Relaxed crystal structures

Na2NiPdO4 (P2/m), relaxed in r2SCAN+U:
{"group": "P2/m", "cell": {"a": 5.322, "b": 3.049, "c": 5.514, "beta": 108.74}, "sites": [["Na", "1a", 0, 0, 0], ["Na", "1e", 0.5, 0.5, 0], ["Ni", "1f", 0, 0.5, 0.5], ["Pd", "1g", 0.5, 0, 0.5], ["O", "2m", 0.242, 0, 0.7039], ["O", "2n", 0.2773, 0.5, 0.2981]]}

Ni3PdO4 (R-3m), relaxed in r2SCAN+U:
{"group": "R-3m", "cell": {"a": 2.996, "c": 30.037}, "sites": [["Pd", "3a", 0, 0, 0], ["Ni", "3b", 0, 0, 0.5], ["Ni", "6c", 0, 0, 0.2461], ["O", "6c", 0, 0, 0.127], ["O", "6c", 0, 0, 0.3827]]}

Ni2PdO4 (P4/mmm), relaxed in r2SCAN+U:
{"group": "P4/mmm", "cell": {"a": 4.112, "c": 4.238}, "sites": [["Pd", "1a", 0, 0, 0], ["Ni", "2e", 0, 0.5, 0.5], ["O", "2f", 0, 0.5, 0], ["O", "1b", 0, 0, 0.5], ["O", "1d", 0.5, 0.5, 0.5]]}

Ni2PdO4 (Cmmm), relaxed in r2SCAN+U:
{"group": "Cmmm", "cell": {"a": 5.885, "b": 8.463, "c": 2.997}, "sites": [["Pd", "2a", 0, 0, 0], ["Ni", "4f", 0.25, 0.25, 0.5], ["O", "4h", 0.2245, 0, 0.5], ["O", "4i", 0, 0.2357, 0]]}

Ni3O4 (Cmmm), relaxed in r2SCANh:
{"group": "Cmmm", "cell": {"a": 5.917, "b": 8.152, "c": 2.833}, "sites": [["Ni", "2a", 0, 0, 0], ["Ni", "4f", 0.25, 0.25, 0.5], ["O", "4h", 0.206, 0, 0.5], ["O", "4i", 0, 0.2268, 0]]}

NiPd2O3 (P4/mmm), relaxed in r2SCAN+U:
{"group": "P4/mmm", "cell": {"a": 4.254, "c": 4.059}, "sites": [["Ni", "1a", 0, 0, 0], ["Pd", "2e", 0, 0.5, 0.5], ["O", "2f", 0, 0.5, 0], ["O", "1b", 0, 0, 0.5]]}
